Relaxed crystal structures

Zn3MoN4 (Pmm2), relaxed in HSE06:
{"group": "Pmm2", "cell": {"a": 3.319, "b": 6.618, "c": 4.574}, "sites": [["Mo", "1a", 0, 0, 0], ["Zn", "1b", 0, 0.5, 0.0524], ["Zn", "2h", 0.5, 0.2648, 0.5076], ["N", "1c", 0.5, 0, 0.2204], ["N", "1d", 0.5, 0.5, 0.2642], ["N", "2g", 0, 0.2187, 0.7704]]}

Zn3WN4 (Pmm2), relaxed in HSE06:
{"group": "Pmm2", "cell": {"a": 3.328, "b": 6.642, "c": 4.588}, "sites": [["W", "1a", 0, 0, 0], ["Zn", "1b", 0, 0.5, 0.0522], ["Zn", "2h", 0.5, 0.2691, 0.5117], ["N", "1c", 0.5, 0, 0.2165], ["N", "1d", 0.5, 0.5, 0.2622], ["N", "2g", 0, 0.2196, 0.767]]}

MgZn3Te4 (I-42m), relaxed in HSE06:
{"group": "I-42m", "cell": {"a": 6.23, "c": 12.433}, "sites": [["Mg", "2a", 0, 0, 0], ["Zn", "2b", 0, 0, 0.5], ["Zn", "4d", 0, 0.5, 0.25], ["Te", "8i", 0.2419, 0.2419, 0.3717]]}
